Relaxed structures: I4/mcm Cr5B3(112) on P3121 IrGe4(10-10)

1 cell of Cr5B3(112) on 1 of IrGe4(10-10), with [11-1] along [1-210]; the film is strained by +1.8% and −0.4% in the plane and −0.2% along its normal. The learned potential PET-MAD placed the film on the substrate, for up to three pairs of terminations. DFT then relaxed up to 6 Å on each side of the interface, with the rest of the substrate held and the rest of the film rigid, and the same atoms of each slab alone.

The interface (24 B, 40 Cr, 36 Ge and 9 Ir atoms), relaxed in r2SCAN+rVV10:
109
Lattice="6.2061 0 0 0 7.7792 0 0 0 40.32" pbc="T T F"
Ge 5.589 4.227 6.567
Ge 2.956 4.333 6.735
Ge 3.306 6.832 7.058
Ge 5.712 6.53 7.432
Ir 1.131 2.76 7.526
Ge 3.216 1.453 7.694
Ge 0.808 0.586 8.619
Ge 5.107 2.841 8.752
Ir 4.137 5.186 9.072
Ge 1.964 3.998 9.429
Ge 3.171 7.383 9.83
Ge 0.156 5.609 10.108
Ge 4.936 1.234 10.687
Ir 0.962 0.015 11.071
Ge 2.155 2.247 11.33
Ge 3.933 4.818 11.556
Ge 0.234 3.89 12.334
Ir 4.24 2.593 12.74
Ge 2.386 6.483 12.74
Ge 5.738 6.483 12.74
Ge 0.234 1.296 13.145
Ge 3.9 0.387 13.917
Ge 2.173 2.98 14.148
Ir 0.983 5.186 14.443
Ge 5.013 3.89 14.806
Ge 0.133 7.392 15.326
Ge 3.236 5.573 15.528
Ge 1.91 1.296 16.048
Ir 4.086 0 16.411
Ge 5.304 2.2 16.666
Ge 0.824 4.841 16.951
Ge 3.361 3.893 17.651
Ir 1.13 2.608 18.124
Ge 5.474 6.49 18.127
Ge 2.688 6.518 18.235
Ge 3.342 1.327 18.487
Ge 0.858 0.319 19.295
Ge 5.242 2.905 19.464
Ir 4.108 5.114 19.799
Ge 1.917 3.99 20.142
Ge 0.096 5.509 20.945
Ge 5.049 0.99 21.218
Ge 3.366 6.882 21.415
Ge 2.298 1.965 21.57
Ir 1.064 7.674 21.816
B 5.973 3.871 22.577
Cr 4.267 5.029 22.746
Cr 4.272 2.696 22.834
Cr 1.82 3.888 22.948
Cr 0.213 1.939 23.256
Cr 0.185 5.793 23.381
Cr 4.966 7.737 23.628
Cr 2.598 6.394 23.881
Cr 2.6 1.333 23.979
B 0.896 7.751 24.024
Cr 5.747 3.864 24.735
B 4.563 1.904 24.803
B 1.455 2.943 24.776
B 1.469 4.791 24.789
B 4.549 5.803 24.797
Cr 3.391 3.872 24.977
B 2.005 7.741 25.472
Cr 0.318 1.309 25.625
Cr 0.33 6.423 25.652
Cr 4.132 7.74 25.863
Cr 2.616 1.908 26.293
Cr 2.619 5.81 26.292
Cr 1.133 3.859 26.706
Cr 4.919 2.521 26.92
Cr 4.925 5.196 26.924
B 3.243 3.861 27.094
Cr 1.865 7.757 27.637
B 3.799 0.884 27.793
B 0.696 1.915 27.794
B 0.697 5.804 27.793
B 3.799 6.836 27.793
Cr 5.736 7.749 27.943
B 4.352 3.86 28.505
Cr 2.671 2.526 28.672
Cr 2.67 5.194 28.672
Cr 0.264 3.86 28.889
Cr 4.965 1.925 29.28
Cr 4.965 5.796 29.279
Cr 3.437 7.75 29.687
Cr 1.056 1.331 29.938
Cr 1.054 6.387 29.939
B 5.59 7.75 30.045
Cr 4.167 3.86 30.665
B 2.993 1.927 30.812
B 6.126 2.943 30.825
B 6.126 4.775 30.825
B 2.993 5.793 30.813
Cr 1.855 3.859 30.938
B 0.474 7.749 31.461
Cr 4.944 1.28 31.566
Cr 4.944 6.438 31.565
Cr 2.584 7.75 31.816
Cr 1.04 1.955 32.472
Cr 1.041 5.768 32.475
Cr 5.674 3.862 32.727
Cr 3.339 2.486 32.96
Cr 3.339 5.236 32.958
B 1.719 3.861 33.085
Cr 0.289 7.751 33.499
B 5.326 1.818 33.555
B 5.327 5.91 33.557
Cr 4.163 7.752 33.691
B 2.253 0.815 33.79
B 2.253 6.911 33.79

The strained slab of I4/mcm Cr5B3(112) alone (24 B and 40 Cr atoms), relaxed in r2SCAN+rVV10:
64
Lattice="6.2061 0 0 0 7.7792 0 0 0 25.6" pbc="T T F"
B 5.943 3.88 7.123
Cr 4.155 2.715 7.504
Cr 4.155 5.044 7.504
Cr 1.884 3.881 7.603
Cr 0.196 1.966 7.979
Cr 0.196 5.793 7.98
Cr 4.973 7.769 8.404
B 0.94 7.769 8.498
Cr 2.608 1.35 8.623
Cr 2.607 6.409 8.623
Cr 5.744 3.879 9.328
B 1.452 2.958 9.428
B 1.451 4.801 9.428
B 4.561 1.945 9.462
B 4.562 5.815 9.462
Cr 3.387 3.88 9.631
B 1.997 7.769 10.121
Cr 0.32 1.31 10.289
Cr 0.32 6.45 10.29
Cr 4.141 7.769 10.536
Cr 2.596 1.933 10.958
Cr 2.596 5.826 10.958
Cr 1.116 3.879 11.354
Cr 4.918 2.543 11.581
Cr 4.918 5.216 11.581
B 3.235 3.88 11.753
Cr 1.857 7.769 12.297
B 3.786 0.904 12.452
B 0.683 1.935 12.453
B 0.684 5.824 12.452
B 3.786 6.856 12.452
Cr 5.724 7.769 12.603
B 4.339 3.88 13.164
Cr 2.658 2.545 13.331
Cr 2.658 5.213 13.331
Cr 0.251 3.88 13.548
Cr 4.953 1.945 13.939
Cr 4.953 5.816 13.938
Cr 3.424 7.77 14.346
Cr 1.043 1.351 14.597
Cr 1.041 6.407 14.598
B 5.577 7.77 14.704
Cr 4.154 3.88 15.324
B 2.98 1.947 15.471
B 6.113 2.963 15.484
B 6.114 4.795 15.485
B 2.98 5.813 15.472
Cr 1.842 3.879 15.597
B 0.461 7.769 16.12
Cr 4.931 1.3 16.225
Cr 4.931 6.457 16.224
Cr 2.571 7.77 16.475
Cr 1.028 1.975 17.131
Cr 1.028 5.788 17.134
Cr 5.662 3.882 17.386
Cr 3.326 2.506 17.619
Cr 3.326 5.256 17.617
B 1.706 3.881 17.744
B 5.314 1.838 18.214
B 5.314 5.93 18.216
Cr 0.276 7.771 18.158
B 2.241 0.835 18.449
B 2.241 6.931 18.449
Cr 4.15 7.772 18.35

The interface (24 B, 40 Cr, 36 Ge and 9 Ir atoms), relaxed in r2SCAN+rVV10:
109
Lattice="6.2061 0 0 0 7.7792 0 0 0 40.32" pbc="T T F"
Ge 5.406 3.224 6.589
Ir 3.942 5.115 6.89
Ge 1.712 3.984 7.029
Ge 6.184 5.949 7.42
Ge 3.052 7.296 7.501
Ge 4.994 1.209 8.104
Ir 0.928 0.003 8.723
Ge 2.252 2.11 8.773
Ge 3.912 4.819 9.247
Ge 0.291 3.909 9.784
Ir 4.255 2.589 10.281
Ge 5.695 6.441 10.277
Ge 2.385 6.512 10.322
Ge 0.25 1.366 10.711
Ge 3.945 0.386 11.45
Ge 2.173 2.98 11.677
Ir 0.983 5.186 11.972
Ge 5.013 3.89 12.335
Ge 0.133 7.392 12.855
Ge 3.236 5.573 13.057
Ge 1.91 1.296 13.577
Ir 4.086 0 13.94
Ge 5.276 2.206 14.235
Ge 0.797 4.799 14.466
Ge 3.337 3.89 15.238
Ir 1.137 2.593 15.643
Ge 2.635 6.483 15.643
Ge 5.489 6.483 15.643
Ge 3.337 1.296 16.049
Ge 0.808 0.374 16.846
Ge 5.255 2.946 17.049
Ir 4.075 5.189 17.326
Ge 1.801 3.998 17.638
Ge 3.289 7.441 18.217
Ge 0.057 5.622 18.516
Ge 5.075 1.28 19.015
Ir 1.075 0.081 19.351
Ge 1.904 2.423 19.714
Ge 3.63 4.525 19.686
Ge 6.157 3.991 20.616
Ge 1.817 5.935 20.707
Ir 4.206 2.448 21.075
Ge 2.607 0.557 21.525
Ge 4.554 6.29 21.512
Ge 5.984 0.582 21.654
B 2.265 4.233 22.608
Cr 0.564 5.429 22.748
Cr 0.532 3.026 22.763
Cr 4.372 4.279 22.958
Cr 2.729 6.232 23.234
Cr 2.723 2.34 23.312
Cr 1.332 0.386 23.674
Cr 5.112 1.741 23.912
Cr 5.12 6.824 23.939
B 3.452 0.387 24.012
Cr 2.068 4.277 24.714
B 0.875 2.323 24.792
B 3.973 3.355 24.782
B 3.971 5.213 24.778
B 0.883 6.231 24.777
Cr 5.912 4.269 24.959
B 4.535 0.401 25.467
Cr 2.848 1.716 25.641
Cr 2.851 6.84 25.623
Cr 0.448 0.393 25.879
Cr 5.139 2.342 26.29
Cr 5.148 6.228 26.287
Cr 3.65 4.283 26.7
Cr 1.238 2.946 26.919
Cr 1.234 5.617 26.913
B 5.764 4.282 27.087
Cr 4.38 0.389 27.622
B 0.112 1.306 27.788
B 3.216 2.338 27.788
B 3.216 6.227 27.788
B 0.112 7.259 27.788
Cr 2.05 0.393 27.938
B 0.665 4.283 28.499
Cr 5.191 2.948 28.667
Cr 5.19 5.616 28.667
Cr 2.783 4.283 28.884
Cr 1.279 2.348 29.275
Cr 1.279 6.219 29.274
Cr 5.956 0.394 29.682
Cr 3.575 1.754 29.932
Cr 3.574 6.81 29.933
B 1.903 0.393 30.04
Cr 0.481 4.283 30.66
B 5.513 2.35 30.807
B 2.44 3.366 30.82
B 2.44 5.198 30.82
B 5.512 6.216 30.807
Cr 4.375 4.282 30.933
B 2.993 0.393 31.456
Cr 1.257 1.702 31.561
Cr 1.257 6.86 31.56
Cr 5.104 0.394 31.811
Cr 3.56 2.378 32.467
Cr 3.561 6.191 32.469
Cr 1.988 4.285 32.722
Cr 5.859 2.909 32.955
Cr 5.859 5.659 32.953
B 4.239 4.284 33.08
Cr 2.809 0.394 33.494
B 1.64 2.24 33.549
B 1.64 6.332 33.551
Cr 0.476 0.396 33.686
B 4.773 1.238 33.785
B 4.773 7.334 33.785

The interface (24 B, 40 Cr, 36 Ge and 9 Ir atoms), relaxed in r2SCAN+rVV10:
109
Lattice="6.2061 0 0 0 7.7792 0 0 0 40.96" pbc="T T F"
Ge 3.054 6.89 6.766
Ge 4.956 0.777 7.426
Ir 1.034 0.029 7.827
Ge 2.21 2.138 7.889
Ge 3.924 4.843 8.148
Ge 0.289 3.836 8.712
Ge 5.806 6.295 9.118
Ir 4.275 2.568 9.233
Ge 2.456 6.505 9.417
Ge 0.265 1.324 9.803
Ge 3.947 0.422 10.505
Ge 2.169 2.972 10.673
Ir 0.998 5.179 10.995
Ge 5.043 3.873 11.295
Ge 0.108 7.388 11.807
Ge 3.255 5.532 12.11
Ge 1.91 1.296 12.602
Ir 4.086 0 12.965
Ge 5.276 2.206 13.26
Ge 0.797 4.799 13.491
Ge 3.337 3.89 14.263
Ir 1.137 2.593 14.668
Ge 2.635 6.483 14.668
Ge 5.489 6.483 14.668
Ge 3.337 1.296 15.074
Ge 0.797 0.387 15.846
Ge 5.276 2.98 16.077
Ir 4.086 5.186 16.371
Ge 1.91 3.89 16.734
Ge 3.261 7.45 17.242
Ge 0.128 5.564 17.453
Ge 5.044 1.321 18.039
Ir 0.995 0.028 18.366
Ge 2.128 2.249 18.746
Ge 3.936 4.72 18.819
Ge 0.215 3.805 19.524
Ge 2.384 6.368 19.87
Ge 5.655 6.564 19.966
Ir 4.287 2.546 20.116
Ge 0.328 1.262 20.791
Ge 3.97 0.371 21.228
Ir 0.728 5.132 21.512
Ge 2.328 3.169 21.624
Ge 4.494 4.922 22.312
Ge 2.247 6.589 22.545
Cr 6.072 7.269 22.809
Cr 0.078 3.188 22.913
Cr 1.344 1.316 23.273
Cr 3.897 2.7 23.533
Cr 3.894 0.035 23.654
B 5.494 1.356 23.655
Cr 0.726 5.246 24.259
B 1.907 3.305 24.442
B 5.018 4.322 24.38
B 5.023 6.154 24.366
Cr 3.063 5.263 24.635
B 1.898 7.228 24.572
B 4.443 1.381 25.123
Cr 6.119 0.027 25.274
Cr 6.147 2.696 25.254
Cr 2.313 1.369 25.514
Cr 3.839 3.308 25.89
Cr 3.861 7.185 25.937
Cr 5.359 5.24 26.297
Cr 1.546 3.899 26.56
Cr 1.543 6.584 26.583
B 3.229 5.243 26.721
Cr 4.61 1.362 27.27
B 2.679 0.444 27.425
B 2.678 2.276 27.421
B 5.78 3.306 27.414
B 5.775 7.184 27.413
Cr 0.734 1.355 27.551
B 2.123 5.243 28.131
Cr 3.804 3.909 28.298
Cr 3.804 6.577 28.299
Cr 0.005 5.243 28.515
Cr 1.507 3.297 28.927
Cr 1.508 7.189 28.925
Cr 3.01 1.353 29.336
Cr 5.418 0.017 29.554
Cr 5.415 2.689 29.553
B 0.893 1.353 29.707
Cr 2.29 5.244 30.285
B 0.342 4.322 30.422
B 0.342 6.164 30.422
B 3.459 3.302 30.466
B 3.461 7.184 30.466
Cr 4.608 5.243 30.571
B 6.006 1.354 31.12
Cr 1.489 0.025 31.27
Cr 1.489 2.682 31.271
Cr 3.902 1.355 31.52
Cr 5.4 3.291 31.963
Cr 5.401 7.196 31.967
Cr 0.757 5.243 32.33
Cr 3.1 3.841 32.709
B 4.763 5.242 32.678
Cr 3.099 6.646 32.707
Cr 6.184 1.354 33.208
Cr 2.309 1.354 33.289
B 1.075 3.252 33.36
B 1.076 7.233 33.361
B 4.264 0.485 33.52
B 4.267 2.223 33.521
Cr 5.445 3.929 34.131
B 3.81 5.244 34.131
Cr 5.445 6.556 34.13
Cr 1.611 5.243 34.215

The strained slab of I4/mcm Cr5B3(112) alone (24 B and 40 Cr atoms), relaxed in r2SCAN+rVV10:
64
Lattice="6.2061 0 0 0 7.7792 0 0 0 25.6" pbc="T T F"
Cr 0.222 3.306 7.201
Cr 0.222 7.154 7.201
B 5.513 1.34 7.624
Cr 1.48 1.341 7.709
Cr 3.868 2.698 7.829
Cr 3.868 7.762 7.829
B 4.989 4.359 8.324
B 4.989 6.101 8.324
B 1.944 3.364 8.528
Cr 0.732 5.23 8.52
B 1.944 7.096 8.528
Cr 3.091 5.23 8.739
B 4.508 1.34 9.235
Cr 6.176 2.694 9.37
Cr 6.176 7.766 9.37
Cr 2.316 1.34 9.669
Cr 3.885 3.283 10.003
Cr 3.885 7.177 10.003
Cr 5.373 5.23 10.397
Cr 1.569 3.892 10.698
Cr 1.569 6.568 10.698
B 3.261 5.23 10.836
Cr 4.656 1.34 11.395
B 5.811 3.298 11.534
B 5.811 7.162 11.534
B 2.723 0.417 11.553
B 2.723 2.264 11.554
Cr 0.773 1.341 11.694
B 2.157 5.23 12.256
Cr 3.838 3.896 12.423
Cr 3.839 6.564 12.423
Cr 0.039 5.23 12.64
Cr 1.542 7.176 13.05
Cr 1.541 3.284 13.051
Cr 3.044 1.34 13.461
Cr 5.452 0.004 13.679
Cr 5.449 2.676 13.677
B 0.927 1.34 13.831
Cr 2.324 5.231 14.409
B 0.376 4.308 14.547
B 0.376 6.151 14.547
B 3.494 3.289 14.59
B 3.495 7.171 14.591
Cr 4.642 5.23 14.695
B 6.041 1.34 15.245
Cr 1.523 0.011 15.395
Cr 1.524 2.669 15.395
Cr 3.937 1.341 15.645
Cr 5.435 3.278 16.087
Cr 5.436 7.183 16.091
Cr 0.791 5.23 16.455
Cr 3.134 3.828 16.833
B 4.797 5.229 16.803
Cr 3.133 6.632 16.832
Cr 0.012 1.341 17.333
Cr 2.343 1.341 17.414
B 1.11 3.239 17.484
B 1.111 7.22 17.486
B 4.298 0.471 17.645
B 4.301 2.209 17.646
Cr 5.479 3.915 18.256
Cr 1.645 5.23 18.34
B 3.844 5.231 18.256
Cr 5.479 6.543 18.254
